Relaxed structures: Pnma NiSi(001) on P41212 MgAs4(100)

10 cells of NiSi(001) on 2 of MgAs4(100), with [2-10] along [010]; the film is strained by +1.0% and −0.4% in the plane and −0.3% along its normal. The learned potential PET-MAD placed the film on the substrate, for up to three pairs of terminations. DFT then relaxed up to 6 Å on each side of the interface, with the rest of the substrate held and the rest of the film rigid, and the same atoms of each slab alone.

The interface (144 As, 36 Mg, 100 Ni and 100 Si atoms), relaxed in r2SCAN+rVV10:
380
Lattice="-10.801 0 0 -5.4005 -15.8457 0 0 0 51.2" pbc="T T F"
As -7.638 -2.043 6.602
As -2.237 -2.043 6.602
Mg -9.094 -4.253 6.806
Mg -3.693 -4.253 6.806
As -7.94 -6.456 7.322
As -2.539 -6.456 7.322
As -15.847 -15.626 7.845
As -10.447 -15.626 7.845
As -11.386 -3.358 7.806
As -5.986 -3.358 7.806
As -8.383 -0.866 8.608
As -2.982 -0.866 8.608
Mg -9.628 -7.772 8.866
Mg -4.228 -7.772 8.866
As -10.937 -13.681 8.973
As -5.537 -13.681 8.973
As -7.321 -4.952 9.147
As -1.92 -4.952 9.147
As -11.313 -9.889 9.287
As -5.912 -9.889 9.287
As -10.316 -2.037 9.587
As -4.915 -2.037 9.587
As -14.354 -12.554 9.829
As -8.953 -12.554 9.829
As -10.727 -5.83 10.224
As -5.326 -5.83 10.224
As -13.034 -8.683 10.496
As -7.634 -8.683 10.496
Mg -11.877 -15.803 10.578
Mg -6.476 -15.803 10.578
As -10.424 -11.103 11.19
As -5.023 -11.103 11.19
Mg -9.123 -3.95 11.214
Mg -3.722 -3.95 11.214
As -13.396 -13.866 11.632
As -7.996 -13.866 11.632
As -11.736 -7.173 11.94
As -6.336 -7.173 11.94
As -7.536 -1.96 12.085
As -2.136 -1.96 12.085
As -14.039 -9.904 12.328
As -8.639 -9.904 12.328
As -15.256 -15.1 12.565
As -9.855 -15.1 12.565
As -8.224 -5.942 12.742
As -2.824 -5.942 12.742
As -11.162 -3.215 13.15
As -5.761 -3.215 13.15
Mg -12.435 -11.884 13.27
Mg -7.035 -11.884 13.27
Mg -9.735 -7.923 13.838
Mg -4.334 -7.923 13.838
As -8.461 -0.746 13.958
As -3.061 -0.746 13.958
As -10.925 -13.865 14.366
As -5.524 -13.865 14.366
As -7.155 -4.708 14.544
As -1.754 -4.708 14.544
As -11.339 -9.903 14.781
As -5.939 -9.903 14.781
As -10.263 -1.98 15.028
As -4.862 -1.98 15.028
As -14.447 -12.63 15.265
As -9.047 -12.63 15.265
As -10.677 -5.942 15.443
As -5.277 -5.942 15.443
As -13.141 -8.669 15.85
As -7.74 -8.669 15.85
Mg -6.467 0 15.97
Mg -1.066 0 15.97
Mg -9.167 -3.961 16.538
Mg -3.766 -3.961 16.538
As -10.441 -11.138 16.659
As -5.04 -11.138 16.659
As -13.378 -13.865 17.066
As -7.977 -13.865 17.066
As -11.747 -7.177 17.244
As -6.346 -7.177 17.244
As -7.563 -1.981 17.481
As -2.162 -1.981 17.481
As -14.039 -9.904 17.728
As -8.639 -9.904 17.728
As -15.256 -15.1 17.965
As -9.855 -15.1 17.965
As -8.224 -5.942 18.143
As -2.824 -5.942 18.143
As -11.162 -3.215 18.55
As -5.761 -3.215 18.55
Mg -12.435 -11.884 18.671
Mg -7.035 -11.884 18.671
Mg -9.735 -7.923 19.239
Mg -4.334 -7.923 19.239
As -8.461 -0.746 19.359
As -3.061 -0.746 19.359
As -10.925 -13.865 19.767
As -5.524 -13.865 19.767
As -7.155 -4.708 19.944
As -1.754 -4.708 19.944
As -11.339 -9.903 20.181
As -5.939 -9.903 20.181
As -10.263 -1.98 20.428
As -4.862 -1.98 20.428
As -14.447 -12.63 20.665
As -9.047 -12.63 20.665
As -10.677 -5.942 20.843
As -5.277 -5.942 20.843
As -13.141 -8.669 21.251
As -7.74 -8.669 21.251
Mg -6.467 0 21.371
Mg -1.066 0 21.371
Mg -9.167 -3.961 21.939
Mg -3.766 -3.961 21.939
As -10.441 -11.138 22.059
As -5.04 -11.138 22.059
As -13.378 -13.865 22.467
As -7.977 -13.865 22.467
As -11.747 -7.177 22.645
As -6.346 -7.177 22.645
As -7.563 -1.981 22.881
As -2.162 -1.981 22.881
As -14.039 -9.904 23.129
As -8.639 -9.904 23.129
As -15.256 -15.1 23.366
As -9.855 -15.1 23.366
As -8.224 -5.942 23.543
As -2.824 -5.942 23.543
As -11.162 -3.215 23.951
As -5.761 -3.215 23.951
Mg -12.435 -11.884 24.071
Mg -7.035 -11.884 24.071
Mg -9.735 -7.923 24.639
Mg -4.334 -7.923 24.639
As -8.461 -0.746 24.759
As -3.061 -0.746 24.759
As -10.925 -13.865 25.167
As -5.524 -13.865 25.167
As -7.155 -4.708 25.345
As -1.754 -4.708 25.345
As -11.428 -9.9 25.655
As -6.08 -9.844 25.668
As -10.277 -1.974 25.804
As -4.843 -1.998 25.808
As -14.483 -12.584 26.066
As -9.064 -12.593 26.107
As -10.804 -6.058 26.326
As -5.412 -6.041 26.366
Mg -6.42 -15.819 26.709
As -13.273 -8.696 26.725
Mg -6.434 -0.009 26.672
As -7.872 -8.577 26.833
Mg -3.727 -4.121 27.183
Mg -9.324 -4.107 27.324
As -10.464 -11.103 27.519
As -5.132 -11.133 27.485
As -13.378 -13.874 27.825
As -7.605 -2.183 27.843
As -7.988 -13.832 27.919
As -2.024 -2.185 27.949
As -11.937 -7.234 28.185
As -6.497 -7.136 28.282
As -15.247 -15.198 28.562
As -9.907 -15.135 28.626
As -8.885 -9.708 28.724
As -3.539 -9.738 28.66
As -5.845 -3.479 28.83
As -3.156 -6.099 28.966
Mg -12.629 -11.697 29.2
As -11.343 -3.518 29.275
Mg -7.252 -11.67 29.415
As -8.689 -5.615 29.66
As -8.381 -0.938 29.748
As -2.998 -0.859 29.691
As -4.869 -2.067 30.505
As -2.03 -5 30.777
As -7.074 -4.253 30.845
As -10.562 -1.761 30.827
Mg -5.141 -14.774 30.985
Mg -10.824 -15.124 31.086
As -4.952 -12.048 31.069
As -9.886 -12.344 31.341
Si -12.247 -11.555 31.876
Si -9.757 -5.358 31.88
Si -6.263 -10.095 32.011
Si -3.823 -3.69 31.957
Si -8.283 -2.439 32.135
Si -2.755 -0.53 32.232
Si -13.189 -14.881 32.265
Si -6.895 -13.19 32.297
Si -4.731 -6.979 32.42
Si -10.754 -8.443 32.52
Ni -14.049 -12.82 32.609
Ni -11.756 -6.29 32.581
Ni -8.96 -14.233 32.728
Ni -8.113 -11.323 32.66
Ni -12.751 -9.491 32.724
Ni -6.828 -7.995 32.71
Ni -5.767 -4.933 32.657
Ni -10.423 -3.184 32.679
Ni -4.755 -1.583 32.797
Ni -9.578 -0.394 32.852
Ni -11.503 -13.404 33.229
Ni -10.512 -10.591 33.232
Ni -6.601 -15.166 33.346
Ni -4.573 -9.018 33.281
Ni -5.505 -11.779 33.404
Ni -9.281 -7.018 33.352
Ni -3.341 -5.463 33.359
Ni -8.297 -4.329 33.407
Ni -2.415 -2.514 33.355
Ni -7.155 -0.931 33.405
Si -8.482 -9.268 33.69
Si -13.339 -7.616 33.751
Si -10.525 -15.512 33.909
Si -15.386 -14.166 33.887
Si -14.195 -10.872 33.862
Si -12.056 -4.435 33.908
Si -6.226 -3.026 33.894
Si -7.201 -6.199 33.976
Si -11.179 -1.475 33.969
Si -9.468 -12.496 34.069
Si -13.132 -13.039 34.755
Si -7.189 -11.413 34.84
Si -11.999 -9.868 34.837
Si -6.064 -8.345 34.846
Si -10.964 -6.654 34.803
Si -8.208 -14.616 34.9
Si -4.982 -5.113 34.87
Si -9.813 -3.562 34.894
Si -3.958 -1.937 34.892
Si -8.713 -0.419 34.953
Ni -12.113 -15.073 35.429
Ni -6.15 -13.506 35.415
Ni -9.975 -8.756 35.363
Ni -4.025 -7.205 35.416
Ni -11.092 -11.94 35.473
Ni -5.087 -10.382 35.459
Ni -8.872 -5.648 35.503
Ni -2.933 -4.003 35.461
Ni -7.783 -2.508 35.48
Ni -1.895 -0.863 35.466
Ni -14.544 -14.32 36.103
Ni -13.477 -11.166 36.079
Ni -7.553 -9.567 36.096
Ni -12.384 -7.967 36.071
Ni -6.443 -6.44 36.128
Ni -11.32 -4.815 36.117
Ni -5.381 -3.238 36.124
Ni -4.303 -0.049 36.132
Ni -8.603 -12.718 36.163
Ni -10.248 -1.667 36.153
Si -5.812 -15.403 36.685
Si -10.682 -13.818 36.724
Si -4.726 -12.247 36.707
Si -9.609 -10.63 36.691
Si -3.646 -9.076 36.682
Si -8.531 -7.521 36.708
Si -2.583 -5.915 36.69
Si -7.433 -4.359 36.72
Si -1.5 -2.74 36.72
Si -6.361 -1.147 36.682
Si -12.959 -14.845 37.635
Si -7.019 -13.26 37.635
Si -11.879 -11.675 37.635
Si -5.939 -10.091 37.635
Si -10.799 -8.506 37.635
Si -4.858 -6.922 37.635
Si -9.719 -5.337 37.635
Si -3.778 -3.753 37.635
Si -8.639 -2.168 37.635
Si -2.698 -0.583 37.635
Ni -9.081 -14.35 38.215
Ni -13.942 -12.766 38.215
Ni -8.001 -11.181 38.215
Ni -12.861 -9.597 38.215
Ni -6.921 -8.012 38.215
Ni -11.781 -6.427 38.215
Ni -5.841 -4.843 38.215
Ni -10.701 -3.258 38.215
Ni -4.761 -1.674 38.215
Ni -9.621 -0.089 38.215
Ni -6.65 -15.143 38.896
Ni -11.511 -13.559 38.896
Ni -5.57 -11.974 38.896
Ni -10.431 -10.39 38.896
Ni -4.49 -8.805 38.896
Ni -9.35 -7.22 38.896
Ni -3.41 -5.636 38.896
Ni -8.27 -4.051 38.896
Ni -2.33 -2.467 38.896
Ni -7.19 -0.882 38.896
Si -10.528 -15.637 39.476
Si -15.388 -14.052 39.476
Si -9.448 -12.467 39.476
Si -14.308 -10.883 39.476
Si -8.367 -9.298 39.476
Si -13.228 -7.714 39.476
Si -7.287 -6.129 39.476
Si -12.148 -4.545 39.476
Si -6.207 -2.96 39.476
Si -11.068 -1.375 39.476
Si -8.248 -14.617 40.399
Si -13.108 -13.033 40.399
Si -7.167 -11.448 40.399
Si -12.028 -9.863 40.399
Si -6.087 -8.279 40.399
Si -10.948 -6.694 40.399
Si -5.007 -5.11 40.399
Si -9.868 -3.525 40.399
Si -3.927 -1.941 40.399
Si -8.788 -0.356 40.399
Ni -12.13 -15.109 40.984
Ni -6.189 -13.524 40.984
Ni -11.05 -11.94 40.984
Ni -5.109 -10.355 40.984
Ni -9.97 -8.77 40.984
Ni -4.029 -7.186 40.984
Ni -8.89 -5.601 40.984
Ni -2.949 -4.017 40.984
Ni -7.81 -2.432 40.984
Ni -1.869 -0.848 40.984
Ni -14.54 -14.324 41.648
Ni -8.599 -12.739 41.648
Ni -13.46 -11.155 41.648
Ni -7.519 -9.57 41.648
Ni -12.38 -7.986 41.648
Ni -6.439 -6.401 41.648
Ni -11.3 -4.816 41.648
Ni -5.359 -3.232 41.648
Ni -10.22 -1.647 41.648
Ni -4.279 -0.063 41.648
Si -5.787 -15.418 42.183
Si -10.647 -13.833 42.183
Si -4.707 -12.248 42.183
Si -9.567 -10.664 42.183
Si -3.626 -9.079 42.183
Si -8.487 -7.495 42.183
Si -2.546 -5.91 42.183
Si -7.407 -4.325 42.183
Si -1.466 -2.741 42.183
Si -6.327 -1.156 42.183
Si -12.949 -14.846 43.218
Si -7.009 -13.262 43.218
Si -11.869 -11.677 43.218
Si -5.929 -10.092 43.218
Si -10.789 -8.508 43.218
Si -4.849 -6.923 43.218
Si -9.709 -5.339 43.218
Si -3.768 -3.754 43.218
Si -8.629 -2.17 43.218
Si -2.688 -0.585 43.218
Ni -9.028 -14.365 43.678
Ni -13.889 -12.781 43.678
Ni -7.948 -11.196 43.678
Ni -12.808 -9.612 43.678
Ni -6.868 -8.027 43.678
Ni -11.728 -6.442 43.678
Ni -5.788 -4.858 43.678
Ni -10.648 -3.273 43.678
Ni -4.708 -1.689 43.678
Ni -9.568 -0.104 43.678
Ni -6.553 -15.17 44.339
Ni -11.413 -13.585 44.339
Ni -5.473 -12.001 44.339
Ni -10.333 -10.416 44.339
Ni -4.393 -8.832 44.339
Ni -9.253 -7.247 44.339
Ni -3.312 -5.662 44.339
Ni -8.173 -4.078 44.339
Ni -2.232 -2.493 44.339
Ni -7.093 -0.909 44.339
Si -10.543 -15.634 44.728
Si -15.403 -14.049 44.728
Si -9.463 -12.465 44.728
Si -14.323 -10.88 44.728
Si -8.383 -9.296 44.728
Si -13.243 -7.711 44.728
Si -7.303 -6.127 44.728
Si -12.163 -4.542 44.728
Si -6.222 -2.958 44.728
Si -11.083 -1.373 44.728

The strained slab of Pnma NiSi(001) alone (100 Ni and 100 Si atoms), relaxed in r2SCAN+rVV10:
200
Lattice="-10.801 0 0 -5.4005 -15.8457 0 0 0 25.6" pbc="T T F"
Si -11.309 -8.36 6.455
Si -5.435 -6.805 6.461
Si -9.266 -2.243 6.452
Si -3.377 -0.61 6.483
Si -3.741 -3.917 6.685
Si -9.569 -5.531 6.781
Si -5.858 -10.136 6.942
Si -11.906 -11.71 7.046
Si -13.091 -15.033 7.054
Ni -12.941 -9.728 7.108
Ni -7.024 -8.228 7.102
Ni -11.684 -6.264 7.13
Ni -5.842 -4.712 7.083
Ni -10.84 -3.692 7.147
Ni -4.958 -2.061 7.084
Ni -9.724 -0.178 7.102
Ni -9.19 -14.372 7.18
Si -7.131 -13.456 7.159
Ni -13.955 -12.869 7.228
Ni -7.916 -11.243 7.17
Ni -6.96 -15.62 7.587
Ni -10.456 -10.124 7.639
Ni -4.474 -8.529 7.61
Ni -3.665 -5.943 7.646
Ni -7.504 -1.316 7.617
Ni -9.532 -7.57 7.657
Ni -8.331 -3.921 7.681
Ni -2.448 -2.34 7.665
Ni -11.571 -13.688 7.845
Ni -5.616 -12.076 7.871
Si -7.469 -6.158 8.038
Si -9.63 -12.36 8.138
Si -5.399 -0.016 8.058
Si -15.611 -14.174 8.188
Si -14.498 -10.867 8.196
Si -13.209 -7.726 8.213
Si -1.795 -4.556 8.153
Si -11.16 -1.614 8.204
Si -8.427 -9.427 8.363
Si -6.361 -3.073 8.44
Si -8.381 -14.788 9.23
Si -12.126 -9.895 9.233
Si -6.155 -8.324 9.2
Si -11.018 -6.803 9.238
Si -5.151 -5.233 9.219
Si -4.074 -2.015 9.226
Si -8.964 -0.503 9.22
Si -13.218 -13.137 9.34
Si -9.973 -3.644 9.256
Si -7.272 -11.541 9.354
Ni -9.002 -5.709 9.74
Ni -12.309 -15.264 9.754
Ni -6.375 -13.66 9.775
Ni -11.186 -11.974 9.773
Ni -5.229 -10.396 9.803
Ni -4.143 -7.258 9.828
Ni -3.132 -4.099 9.829
Ni -2.017 -0.976 9.824
Ni -10.088 -8.855 9.851
Ni -7.989 -2.526 9.866
Ni -14.738 -14.443 10.466
Ni -8.797 -12.868 10.456
Ni -13.616 -11.197 10.468
Ni -7.661 -9.603 10.51
Ni -12.539 -8.034 10.478
Ni -6.614 -6.491 10.463
Ni -11.467 -4.915 10.468
Ni -5.536 -3.33 10.521
Ni -10.419 -1.755 10.482
Ni -4.469 -0.142 10.467
Si -10.868 -13.915 11.026
Si -4.894 -12.329 11.032
Si -5.991 -15.515 11.063
Si -9.739 -10.752 11.07
Si -3.804 -9.135 11.072
Si -8.667 -7.544 11.074
Si -2.728 -5.971 11.074
Si -7.602 -4.43 11.069
Si -1.66 -2.845 11.072
Si -6.511 -1.234 11.073
Si -13.122 -14.927 11.998
Si -7.181 -13.343 11.998
Si -12.042 -11.758 11.998
Si -6.101 -10.174 11.998
Si -10.962 -8.589 11.998
Si -5.021 -7.005 11.998
Si -9.882 -5.42 11.998
Si -3.941 -3.836 11.998
Si -8.801 -2.251 11.998
Si -2.861 -0.666 11.998
Ni -9.244 -14.433 12.577
Ni -14.104 -12.849 12.577
Ni -8.164 -11.264 12.577
Ni -13.024 -9.679 12.577
Ni -7.084 -8.095 12.577
Ni -11.944 -6.51 12.577
Ni -6.003 -4.926 12.577
Ni -10.864 -3.341 12.577
Ni -4.923 -1.757 12.577
Ni -9.784 -0.172 12.577
Ni -6.813 -15.226 13.259
Ni -11.673 -13.642 13.259
Ni -5.733 -12.057 13.259
Ni -10.593 -10.472 13.259
Ni -4.653 -8.888 13.259
Ni -9.513 -7.303 13.259
Ni -3.573 -5.719 13.259
Ni -8.433 -4.134 13.259
Ni -2.492 -2.55 13.259
Ni -7.353 -0.965 13.259
Si -10.69 -15.719 13.838
Si -15.551 -14.135 13.838
Si -9.61 -12.55 13.838
Si -14.471 -10.966 13.838
Si -8.53 -9.381 13.838
Si -13.391 -7.797 13.838
Si -7.45 -6.212 13.838
Si -12.31 -4.627 13.838
Si -6.37 -3.043 13.838
Si -11.23 -1.458 13.838
Si -8.41 -14.7 14.761
Si -13.271 -13.115 14.761
Si -7.33 -11.531 14.761
Si -12.191 -9.946 14.761
Si -6.25 -8.362 14.761
Si -11.111 -6.777 14.761
Si -5.17 -5.193 14.761
Si -10.03 -3.608 14.761
Si -4.09 -2.023 14.761
Si -8.95 -0.439 14.761
Ni -12.293 -15.192 15.346
Ni -6.352 -13.607 15.346
Ni -11.213 -12.022 15.346
Ni -5.272 -10.438 15.346
Ni -10.133 -8.853 15.346
Ni -4.192 -7.269 15.346
Ni -9.052 -5.684 15.346
Ni -3.112 -4.1 15.346
Ni -7.972 -2.515 15.346
Ni -2.032 -0.931 15.346
Ni -14.703 -14.407 16.01
Ni -8.762 -12.822 16.01
Ni -13.623 -11.238 16.01
Ni -7.682 -9.653 16.01
Ni -12.542 -8.068 16.01
Ni -6.602 -6.484 16.01
Ni -11.462 -4.899 16.01
Ni -5.522 -3.315 16.01
Ni -10.382 -1.73 16.01
Ni -4.442 -0.146 16.01
Si -5.949 -15.5 16.545
Si -10.81 -13.916 16.545
Si -4.869 -12.331 16.545
Si -9.73 -10.747 16.545
Si -3.789 -9.162 16.545
Si -8.65 -7.578 16.545
Si -2.709 -5.993 16.545
Si -7.569 -4.408 16.545
Si -1.629 -2.824 16.545
Si -6.489 -1.239 16.545
Si -13.112 -14.929 17.58
Si -7.171 -13.344 17.58
Si -12.032 -11.76 17.58
Si -6.091 -10.175 17.58
Si -10.952 -8.591 17.58
Si -5.011 -7.006 17.58
Si -9.872 -5.422 17.58
Si -3.931 -3.837 17.58
Si -8.792 -2.252 17.58
Si -2.851 -0.668 17.58
Ni -9.191 -14.448 18.04
Ni -14.051 -12.864 18.04
Ni -8.111 -11.279 18.04
Ni -12.971 -9.695 18.04
Ni -7.03 -8.11 18.04
Ni -11.891 -6.525 18.04
Ni -5.95 -4.941 18.04
Ni -10.811 -3.356 18.04
Ni -4.87 -1.772 18.04
Ni -9.731 -0.187 18.04
Ni -6.715 -15.253 18.701
Ni -11.576 -13.668 18.701
Ni -5.635 -12.084 18.701
Ni -10.496 -10.499 18.701
Ni -4.555 -8.915 18.701
Ni -9.416 -7.33 18.701
Ni -3.475 -5.745 18.701
Ni -8.336 -4.161 18.701
Ni -2.395 -2.576 18.701
Ni -7.255 -0.992 18.701
Si -10.706 -15.717 19.09
Si -15.566 -14.132 19.09
Si -9.626 -12.548 19.09
Si -14.486 -10.963 19.09
Si -8.545 -9.379 19.09
Si -13.406 -7.794 19.09
Si -7.465 -6.21 19.09
Si -12.326 -4.625 19.09
Si -6.385 -3.04 19.09
Si -11.246 -1.456 19.09
